Relaxed structures from a DFT study of the Ru adatom on hcp Ru(10-12)

They can include metastable forms and reference structures, such as a clean host or a free molecule. Learned potentials proposed many of the starting structures, and made any amorphous part.

The clean face (Ru12), relaxed in r2SCAN with the first 5 atoms held:
12
Lattice="2.7042 0 0 0 6.3327 0 0 0 24" pbc="T T F"
Ru 0 2.188 6.5
Ru 1.352 4.2 7.551
Ru 1.352 0.456 8.076
Ru 0 2.468 9.127
Ru 0 5.057 9.652
Ru 1.352 0.722 10.676
Ru 1.352 3.327 11.237
Ru 0 5.327 12.276
Ru 0 1.581 12.815
Ru 1.352 3.573 13.862
Ru 1.352 6.218 14.332
Ru 0 1.873 15.278

A slab (Ru72), relaxed in r2SCAN with the first 30 atoms held:
72
Lattice="8.1127 -6.3327 0 8.1127 6.3327 0 0 0 24" pbc="T T F"
Ru 5.409 -4.144 6.5
Ru 8.113 -4.144 6.5
Ru 10.817 -4.144 6.5
Ru 5.409 2.189 6.5
Ru 8.113 2.189 6.5
Ru 10.817 2.189 6.5
Ru 4.056 -2.133 7.551
Ru 6.761 -2.133 7.551
Ru 9.465 -2.133 7.551
Ru 12.169 -2.133 7.551
Ru 6.761 4.2 7.551
Ru 9.465 4.2 7.551
Ru 1.352 0.456 8.076
Ru 4.056 0.456 8.076
Ru 6.761 0.456 8.076
Ru 9.465 0.456 8.076
Ru 12.169 0.456 8.076
Ru 14.873 0.456 8.076
Ru 5.409 -3.865 9.127
Ru 8.113 -3.865 9.127
Ru 10.817 -3.865 9.127
Ru 5.409 2.468 9.127
Ru 8.113 2.468 9.127
Ru 10.817 2.468 9.127
Ru 2.704 -1.276 9.652
Ru 5.409 -1.276 9.652
Ru 8.113 -1.276 9.652
Ru 10.817 -1.276 9.652
Ru 13.521 -1.276 9.652
Ru 8.113 5.057 9.652
Ru 1.352 0.721 10.673
Ru 4.056 0.721 10.673
Ru 6.761 0.721 10.673
Ru 9.465 0.721 10.673
Ru 12.169 0.721 10.673
Ru 14.873 0.721 10.673
Ru 4.056 -3.007 11.238
Ru 6.761 -3.007 11.238
Ru 9.465 -3.007 11.238
Ru 12.169 -3.007 11.238
Ru 6.761 3.326 11.238
Ru 9.465 3.326 11.238
Ru 2.704 -1.008 12.276
Ru 5.409 -1.007 12.276
Ru 8.113 -1.007 12.276
Ru 10.817 -1.007 12.276
Ru 13.521 -1.008 12.276
Ru 8.113 5.325 12.276
Ru 8.113 -4.753 12.814
Ru 2.704 1.58 12.814
Ru 5.409 1.58 12.814
Ru 8.113 1.58 12.814
Ru 10.817 1.58 12.814
Ru 13.521 1.58 12.814
Ru 4.056 -2.761 13.86
Ru 6.761 -2.761 13.86
Ru 9.465 -2.761 13.86
Ru 12.169 -2.761 13.86
Ru 6.761 3.572 13.86
Ru 9.465 3.572 13.86
Ru 1.352 -0.115 14.332
Ru 4.056 -0.115 14.332
Ru 6.761 -0.115 14.332
Ru 9.465 -0.115 14.332
Ru 12.169 -0.115 14.332
Ru 14.873 -0.115 14.332
Ru 8.113 -4.462 15.277
Ru 2.704 1.871 15.277
Ru 5.409 1.871 15.277
Ru 8.113 1.871 15.277
Ru 10.817 1.871 15.277
Ru 13.521 1.871 15.277

A slab (Ru73), relaxed in r2SCAN with the first 30 atoms held:
73
Lattice="8.1127 -6.3327 0 8.1127 6.3327 0 0 0 24" pbc="T T F"
Ru 5.409 -4.144 6.5
Ru 8.113 -4.144 6.5
Ru 10.817 -4.144 6.5
Ru 5.409 2.189 6.5
Ru 8.113 2.189 6.5
Ru 10.817 2.189 6.5
Ru 4.056 -2.133 7.551
Ru 6.761 -2.133 7.551
Ru 9.465 -2.133 7.551
Ru 12.169 -2.133 7.551
Ru 6.761 4.2 7.551
Ru 9.465 4.2 7.551
Ru 1.352 0.456 8.076
Ru 4.056 0.456 8.076
Ru 6.761 0.456 8.076
Ru 9.465 0.456 8.076
Ru 12.169 0.456 8.076
Ru 14.873 0.456 8.076
Ru 5.409 -3.865 9.127
Ru 8.113 -3.865 9.127
Ru 10.817 -3.865 9.127
Ru 5.409 2.468 9.127
Ru 8.113 2.468 9.127
Ru 10.817 2.468 9.127
Ru 2.704 -1.276 9.652
Ru 5.409 -1.276 9.652
Ru 8.113 -1.276 9.652
Ru 10.817 -1.276 9.652
Ru 13.521 -1.276 9.652
Ru 8.113 5.057 9.652
Ru 1.353 0.721 10.675
Ru 4.052 0.718 10.673
Ru 6.761 0.72 10.678
Ru 9.465 0.72 10.678
Ru 12.174 0.718 10.673
Ru 14.872 0.721 10.675
Ru 4.058 -3.013 11.232
Ru 6.757 -3.005 11.237
Ru 9.468 -3.005 11.237
Ru 12.167 -3.013 11.232
Ru 6.769 3.322 11.247
Ru 9.457 3.322 11.247
Ru 2.703 -1.016 12.275
Ru 5.407 -0.997 12.269
Ru 8.113 -0.998 12.284
Ru 10.819 -0.997 12.269
Ru 13.523 -1.016 12.275
Ru 8.113 5.325 12.284
Ru 8.113 -4.763 12.811
Ru 2.705 1.571 12.813
Ru 5.394 1.604 12.792
Ru 8.113 1.584 12.821
Ru 10.831 1.604 12.792
Ru 13.52 1.571 12.813
Ru 4.063 -2.769 13.869
Ru 12.162 -2.769 13.869
Ru 6.728 -2.737 13.875
Ru 9.498 -2.737 13.875
Ru 6.77 3.564 13.872
Ru 9.455 3.564 13.872
Ru 1.347 -0.124 14.339
Ru 4.058 -0.116 14.325
Ru 12.167 -0.116 14.325
Ru 14.879 -0.124 14.339
Ru 6.716 -0.169 14.378
Ru 9.509 -0.169 14.378
Ru 8.113 -4.421 15.275
Ru 8.113 1.842 15.3
Ru 2.724 1.854 15.29
Ru 5.412 1.861 15.269
Ru 10.813 1.861 15.269
Ru 13.501 1.854 15.29
Ru 8.112 -1.757 15.731

A slab (Ru73), relaxed in r2SCAN with the first 30 atoms held:
73
Lattice="8.1127 -6.3327 0 8.1127 6.3327 0 0 0 24" pbc="T T F"
Ru 5.409 -4.144 6.5
Ru 8.113 -4.144 6.5
Ru 10.817 -4.144 6.5
Ru 5.409 2.189 6.5
Ru 8.113 2.189 6.5
Ru 10.817 2.189 6.5
Ru 4.056 -2.133 7.551
Ru 6.761 -2.133 7.551
Ru 9.465 -2.133 7.551
Ru 12.169 -2.133 7.551
Ru 6.761 4.2 7.551
Ru 9.465 4.2 7.551
Ru 1.352 0.456 8.076
Ru 4.056 0.456 8.076
Ru 6.761 0.456 8.076
Ru 9.465 0.456 8.076
Ru 12.169 0.456 8.076
Ru 14.873 0.456 8.076
Ru 5.409 -3.865 9.127
Ru 8.113 -3.865 9.127
Ru 10.817 -3.865 9.127
Ru 5.409 2.468 9.127
Ru 8.113 2.468 9.127
Ru 10.817 2.468 9.127
Ru 2.704 -1.276 9.652
Ru 5.409 -1.276 9.652
Ru 8.113 -1.276 9.652
Ru 10.817 -1.276 9.652
Ru 13.521 -1.276 9.652
Ru 8.113 5.057 9.652
Ru 1.352 0.705 10.665
Ru 4.052 0.721 10.682
Ru 6.759 0.724 10.668
Ru 9.465 0.724 10.666
Ru 12.17 0.724 10.668
Ru 14.878 0.721 10.681
Ru 4.054 -3.008 11.234
Ru 6.76 -3.01 11.241
Ru 12.17 -3.01 11.241
Ru 6.763 3.325 11.234
Ru 9.465 3.336 11.244
Ru 9.465 -3.022 11.256
Ru 2.708 -0.989 12.282
Ru 5.408 -1.007 12.268
Ru 8.12 -1.02 12.283
Ru 10.81 -1.02 12.283
Ru 13.522 -1.007 12.268
Ru 8.109 5.343 12.282
Ru 8.106 -4.755 12.811
Ru 2.711 1.577 12.811
Ru 5.409 1.58 12.801
Ru 8.12 1.578 12.806
Ru 10.809 1.578 12.807
Ru 13.521 1.58 12.801
Ru 9.465 -2.743 13.831
Ru 4.059 -2.768 13.854
Ru 6.75 -2.737 13.859
Ru 12.18 -2.737 13.859
Ru 6.758 3.565 13.854
Ru 9.465 3.585 13.872
Ru 4.098 -0.145 14.332
Ru 6.772 -0.107 14.323
Ru 9.465 -0.114 14.337
Ru 12.158 -0.107 14.323
Ru 14.832 -0.145 14.332
Ru 1.352 -0.138 14.381
Ru 7.974 -4.527 15.324
Ru 2.844 1.806 15.324
Ru 5.408 1.865 15.268
Ru 8.137 1.874 15.274
Ru 10.793 1.874 15.274
Ru 13.522 1.865 15.268
Ru 1.352 0.887 16.822

The clean face (Ru16), relaxed in r2SCAN with the first 9 atoms held:
16
Lattice="2.7042 0 0 0 6.3327 0 0 0 27" pbc="T T F"
Ru 0 5.653 6.5
Ru 1.352 1.332 7.551
Ru 1.352 3.921 8.076
Ru 0 5.932 9.127
Ru 0 2.188 9.652
Ru 1.352 4.2 10.703
Ru 1.352 0.456 11.228
Ru 0 2.468 12.279
Ru 0 5.057 12.805
Ru 1.352 0.74 13.853
Ru 1.352 3.337 14.385
Ru 0 5.331 15.42
Ru 0 1.595 15.981
Ru 1.352 3.584 17.011
Ru 1.352 6.23 17.486
Ru 0 1.885 18.441

A slab (Ru128), relaxed in r2SCAN with the first 72 atoms held:
128
Lattice="10.8169 -6.3327 0 10.8169 6.3327 0 0 0 27" pbc="T T F"
Ru 2.704 -0.68 6.5
Ru 5.409 -0.68 6.5
Ru 8.113 -0.68 6.5
Ru 10.817 -0.68 6.5
Ru 13.521 -0.68 6.5
Ru 16.225 -0.68 6.5
Ru 18.93 -0.68 6.5
Ru 10.817 5.653 6.5
Ru 9.465 -5.001 7.551
Ru 12.169 -5.001 7.551
Ru 4.056 1.332 7.551
Ru 6.761 1.332 7.551
Ru 9.465 1.332 7.551
Ru 12.169 1.332 7.551
Ru 14.873 1.332 7.551
Ru 17.578 1.332 7.551
Ru 6.761 -2.412 8.076
Ru 9.465 -2.412 8.076
Ru 12.169 -2.412 8.076
Ru 14.873 -2.412 8.076
Ru 6.761 3.921 8.076
Ru 9.465 3.921 8.076
Ru 12.169 3.921 8.076
Ru 14.873 3.921 8.076
Ru 2.704 -0.4 9.127
Ru 5.409 -0.4 9.127
Ru 8.113 -0.4 9.127
Ru 10.817 -0.4 9.127
Ru 13.521 -0.4 9.127
Ru 16.225 -0.4 9.127
Ru 18.93 -0.4 9.127
Ru 10.817 5.932 9.127
Ru 8.113 -4.144 9.652
Ru 10.817 -4.144 9.652
Ru 13.521 -4.144 9.652
Ru 5.409 2.189 9.652
Ru 8.113 2.189 9.652
Ru 10.817 2.189 9.652
Ru 13.521 2.189 9.652
Ru 16.225 2.189 9.652
Ru 4.056 -2.133 10.703
Ru 6.761 -2.133 10.703
Ru 9.465 -2.133 10.703
Ru 12.169 -2.133 10.703
Ru 14.873 -2.133 10.703
Ru 17.578 -2.133 10.703
Ru 9.465 4.2 10.703
Ru 12.169 4.2 10.703
Ru 1.352 0.456 11.228
Ru 4.056 0.456 11.228
Ru 6.761 0.456 11.228
Ru 9.465 0.456 11.228
Ru 12.169 0.456 11.228
Ru 14.873 0.456 11.228
Ru 17.578 0.456 11.228
Ru 20.282 0.456 11.228
Ru 8.113 -3.865 12.279
Ru 10.817 -3.865 12.279
Ru 13.521 -3.865 12.279
Ru 5.409 2.468 12.279
Ru 8.113 2.468 12.279
Ru 10.817 2.468 12.279
Ru 13.521 2.468 12.279
Ru 16.225 2.468 12.279
Ru 2.704 -1.276 12.805
Ru 5.409 -1.276 12.805
Ru 8.113 -1.276 12.805
Ru 10.817 -1.276 12.805
Ru 13.521 -1.276 12.805
Ru 16.225 -1.276 12.805
Ru 18.93 -1.276 12.805
Ru 10.817 5.057 12.805
Ru 1.352 0.738 13.852
Ru 4.056 0.738 13.852
Ru 6.761 0.738 13.852
Ru 9.465 0.738 13.852
Ru 12.169 0.738 13.852
Ru 14.873 0.738 13.852
Ru 17.577 0.738 13.852
Ru 20.282 0.738 13.852
Ru 6.761 -2.994 14.383
Ru 9.465 -2.994 14.383
Ru 12.169 -2.994 14.383
Ru 14.873 -2.994 14.383
Ru 6.761 3.338 14.383
Ru 9.465 3.338 14.383
Ru 12.169 3.338 14.383
Ru 14.873 3.338 14.383
Ru 2.704 -1.003 15.42
Ru 5.409 -1.003 15.42
Ru 8.113 -1.003 15.42
Ru 10.817 -1.003 15.42
Ru 13.521 -1.003 15.42
Ru 16.225 -1.003 15.42
Ru 18.93 -1.003 15.42
Ru 10.817 5.33 15.42
Ru 8.113 -4.741 15.98
Ru 10.817 -4.741 15.98
Ru 13.521 -4.741 15.98
Ru 5.409 1.592 15.98
Ru 8.113 1.592 15.98
Ru 10.817 1.592 15.98
Ru 13.521 1.592 15.98
Ru 16.225 1.592 15.98
Ru 6.761 -2.754 17.009
Ru 9.465 -2.754 17.009
Ru 12.169 -2.754 17.009
Ru 14.873 -2.754 17.009
Ru 6.761 3.579 17.009
Ru 9.465 3.579 17.009
Ru 12.169 3.579 17.009
Ru 14.873 3.579 17.009
Ru 1.352 -0.103 17.483
Ru 4.056 -0.103 17.483
Ru 6.761 -0.103 17.483
Ru 9.465 -0.103 17.483
Ru 12.169 -0.103 17.483
Ru 14.873 -0.103 17.483
Ru 17.578 -0.103 17.483
Ru 20.282 -0.103 17.483
Ru 8.113 -4.449 18.438
Ru 10.817 -4.449 18.438
Ru 13.521 -4.449 18.438
Ru 5.409 1.884 18.438
Ru 8.113 1.884 18.438
Ru 10.817 1.884 18.438
Ru 13.521 1.884 18.438
Ru 16.225 1.884 18.438

A slab (Ru129), relaxed in r2SCAN with the first 72 atoms held:
129
Lattice="10.8169 -6.3327 0 10.8169 6.3327 0 0 0 27" pbc="T T F"
Ru 2.704 -0.68 6.5
Ru 5.409 -0.68 6.5
Ru 8.113 -0.68 6.5
Ru 10.817 -0.68 6.5
Ru 13.521 -0.68 6.5
Ru 16.225 -0.68 6.5
Ru 18.93 -0.68 6.5
Ru 10.817 5.653 6.5
Ru 9.465 -5.001 7.551
Ru 12.169 -5.001 7.551
Ru 4.056 1.332 7.551
Ru 6.761 1.332 7.551
Ru 9.465 1.332 7.551
Ru 12.169 1.332 7.551
Ru 14.873 1.332 7.551
Ru 17.578 1.332 7.551
Ru 6.761 -2.412 8.076
Ru 9.465 -2.412 8.076
Ru 12.169 -2.412 8.076
Ru 14.873 -2.412 8.076
Ru 6.761 3.921 8.076
Ru 9.465 3.921 8.076
Ru 12.169 3.921 8.076
Ru 14.873 3.921 8.076
Ru 2.704 -0.4 9.127
Ru 5.409 -0.4 9.127
Ru 8.113 -0.4 9.127
Ru 10.817 -0.4 9.127
Ru 13.521 -0.4 9.127
Ru 16.225 -0.4 9.127
Ru 18.93 -0.4 9.127
Ru 10.817 5.932 9.127
Ru 8.113 -4.144 9.652
Ru 10.817 -4.144 9.652
Ru 13.521 -4.144 9.652
Ru 5.409 2.189 9.652
Ru 8.113 2.189 9.652
Ru 10.817 2.189 9.652
Ru 13.521 2.189 9.652
Ru 16.225 2.189 9.652
Ru 4.056 -2.133 10.703
Ru 6.761 -2.133 10.703
Ru 9.465 -2.133 10.703
Ru 12.169 -2.133 10.703
Ru 14.873 -2.133 10.703
Ru 17.578 -2.133 10.703
Ru 9.465 4.2 10.703
Ru 12.169 4.2 10.703
Ru 1.352 0.456 11.228
Ru 4.056 0.456 11.228
Ru 6.761 0.456 11.228
Ru 9.465 0.456 11.228
Ru 12.169 0.456 11.228
Ru 14.873 0.456 11.228
Ru 17.578 0.456 11.228
Ru 20.282 0.456 11.228
Ru 8.113 -3.865 12.279
Ru 10.817 -3.865 12.279
Ru 13.521 -3.865 12.279
Ru 5.409 2.468 12.279
Ru 8.113 2.468 12.279
Ru 10.817 2.468 12.279
Ru 13.521 2.468 12.279
Ru 16.225 2.468 12.279
Ru 2.704 -1.276 12.805
Ru 5.409 -1.276 12.805
Ru 8.113 -1.276 12.805
Ru 10.817 -1.276 12.805
Ru 13.521 -1.276 12.805
Ru 16.225 -1.276 12.805
Ru 18.93 -1.276 12.805
Ru 10.817 5.057 12.805
Ru 1.351 0.738 13.854
Ru 4.057 0.738 13.854
Ru 6.759 0.736 13.851
Ru 9.462 0.737 13.851
Ru 12.171 0.74 13.858
Ru 14.871 0.74 13.858
Ru 17.58 0.737 13.851
Ru 20.283 0.736 13.851
Ru 6.761 -2.997 14.383
Ru 9.466 -3.001 14.377
Ru 12.168 -2.994 14.382
Ru 14.874 -2.994 14.382
Ru 6.759 3.332 14.377
Ru 9.464 3.336 14.383
Ru 12.175 3.336 14.392
Ru 14.867 3.336 14.392
Ru 2.704 -1.001 15.426
Ru 5.406 -1.007 15.42
Ru 8.114 -1.008 15.419
Ru 10.817 -0.992 15.413
Ru 13.521 -0.993 15.427
Ru 16.225 -0.992 15.413
Ru 18.928 -1.008 15.419
Ru 10.819 5.326 15.42
Ru 10.815 -4.751 15.982
Ru 8.115 -4.742 15.977
Ru 2.704 1.579 15.98
Ru 5.411 1.582 15.982
Ru 8.11 1.591 15.977
Ru 10.805 1.619 15.958
Ru 13.521 1.596 15.988
Ru 16.237 1.619 15.958
Ru 9.473 -2.764 17.006
Ru 6.758 -2.75 17.021
Ru 12.128 -2.727 17.025
Ru 14.914 -2.727 17.025
Ru 6.752 3.569 17.006
Ru 9.467 3.583 17.021
Ru 12.175 3.571 17.023
Ru 14.867 3.571 17.023
Ru 12.127 -0.156 17.531
Ru 14.915 -0.156 17.531
Ru 1.356 -0.109 17.493
Ru 4.053 -0.109 17.493
Ru 6.761 -0.11 17.484
Ru 9.468 -0.099 17.475
Ru 17.574 -0.099 17.475
Ru 20.281 -0.11 17.484
Ru 8.108 -4.449 18.435
Ru 13.521 -4.407 18.438
Ru 8.117 1.884 18.435
Ru 10.824 1.868 18.432
Ru 16.218 1.868 18.432
Ru 10.796 -4.464 18.453
Ru 5.429 1.869 18.453
Ru 13.521 1.859 18.461
Ru 13.522 -1.758 18.878

A slab (Ru129), relaxed in r2SCAN with the first 72 atoms held:
129
Lattice="10.8169 -6.3327 0 10.8169 6.3327 0 0 0 27" pbc="T T F"
Ru 2.704 -0.68 6.5
Ru 5.409 -0.68 6.5
Ru 8.113 -0.68 6.5
Ru 10.817 -0.68 6.5
Ru 13.521 -0.68 6.5
Ru 16.225 -0.68 6.5
Ru 18.93 -0.68 6.5
Ru 10.817 5.653 6.5
Ru 9.465 -5.001 7.551
Ru 12.169 -5.001 7.551
Ru 4.056 1.332 7.551
Ru 6.761 1.332 7.551
Ru 9.465 1.332 7.551
Ru 12.169 1.332 7.551
Ru 14.873 1.332 7.551
Ru 17.578 1.332 7.551
Ru 6.761 -2.412 8.076
Ru 9.465 -2.412 8.076
Ru 12.169 -2.412 8.076
Ru 14.873 -2.412 8.076
Ru 6.761 3.921 8.076
Ru 9.465 3.921 8.076
Ru 12.169 3.921 8.076
Ru 14.873 3.921 8.076
Ru 2.704 -0.4 9.127
Ru 5.409 -0.4 9.127
Ru 8.113 -0.4 9.127
Ru 10.817 -0.4 9.127
Ru 13.521 -0.4 9.127
Ru 16.225 -0.4 9.127
Ru 18.93 -0.4 9.127
Ru 10.817 5.932 9.127
Ru 8.113 -4.144 9.652
Ru 10.817 -4.144 9.652
Ru 13.521 -4.144 9.652
Ru 5.409 2.189 9.652
Ru 8.113 2.189 9.652
Ru 10.817 2.189 9.652
Ru 13.521 2.189 9.652
Ru 16.225 2.189 9.652
Ru 4.056 -2.133 10.703
Ru 6.761 -2.133 10.703
Ru 9.465 -2.133 10.703
Ru 12.169 -2.133 10.703
Ru 14.873 -2.133 10.703
Ru 17.578 -2.133 10.703
Ru 9.465 4.2 10.703
Ru 12.169 4.2 10.703
Ru 1.352 0.456 11.228
Ru 4.056 0.456 11.228
Ru 6.761 0.456 11.228
Ru 9.465 0.456 11.228
Ru 12.169 0.456 11.228
Ru 14.873 0.456 11.228
Ru 17.578 0.456 11.228
Ru 20.282 0.456 11.228
Ru 8.113 -3.865 12.279
Ru 10.817 -3.865 12.279
Ru 13.521 -3.865 12.279
Ru 5.409 2.468 12.279
Ru 8.113 2.468 12.279
Ru 10.817 2.468 12.279
Ru 13.521 2.468 12.279
Ru 16.225 2.468 12.279
Ru 2.704 -1.276 12.805
Ru 5.409 -1.276 12.805
Ru 8.113 -1.276 12.805
Ru 10.817 -1.276 12.805
Ru 13.521 -1.276 12.805
Ru 16.225 -1.276 12.805
Ru 18.93 -1.276 12.805
Ru 10.817 5.057 12.805
Ru 1.352 0.725 13.843
Ru 9.464 0.739 13.848
Ru 12.169 0.739 13.848
Ru 14.874 0.739 13.848
Ru 4.052 0.739 13.859
Ru 6.763 0.736 13.852
Ru 17.575 0.736 13.852
Ru 20.286 0.739 13.859
Ru 6.761 -2.997 14.381
Ru 9.461 -2.996 14.386
Ru 12.169 -3.006 14.4
Ru 14.877 -2.996 14.386
Ru 6.76 3.336 14.381
Ru 9.466 3.336 14.378
Ru 12.169 3.347 14.387
Ru 14.872 3.336 14.378
Ru 2.708 -0.989 15.429
Ru 5.412 -1.003 15.414
Ru 8.111 -1.001 15.416
Ru 10.822 -1.015 15.428
Ru 13.517 -1.015 15.428
Ru 16.227 -1.001 15.416
Ru 18.927 -1.003 15.414
Ru 10.813 5.344 15.429
Ru 8.111 -4.741 15.971
Ru 10.813 -4.745 15.976
Ru 13.525 -4.745 15.976
Ru 5.41 1.592 15.971
Ru 8.119 1.596 15.977
Ru 10.817 1.59 15.974
Ru 13.521 1.59 15.974
Ru 16.219 1.596 15.977
Ru 6.76 -2.756 17.011
Ru 9.455 -2.728 17.007
Ru 12.169 -2.737 16.984
Ru 14.883 -2.728 17.007
Ru 6.761 3.577 17.011
Ru 9.466 3.576 17.006
Ru 12.169 3.588 17.013
Ru 14.872 3.576 17.007
Ru 1.352 -0.125 17.532
Ru 4.093 -0.129 17.486
Ru 6.77 -0.104 17.476
Ru 9.473 -0.1 17.485
Ru 12.169 -0.098 17.482
Ru 14.865 -0.1 17.485
Ru 17.568 -0.104 17.476
Ru 20.245 -0.129 17.486
Ru 8.106 -4.457 18.432
Ru 5.415 1.876 18.432
Ru 8.137 1.884 18.437
Ru 10.815 1.887 18.436
Ru 13.523 1.887 18.436
Ru 16.201 1.884 18.437
Ru 10.677 -4.515 18.485
Ru 13.661 -4.515 18.485
Ru 12.169 -5.429 19.982
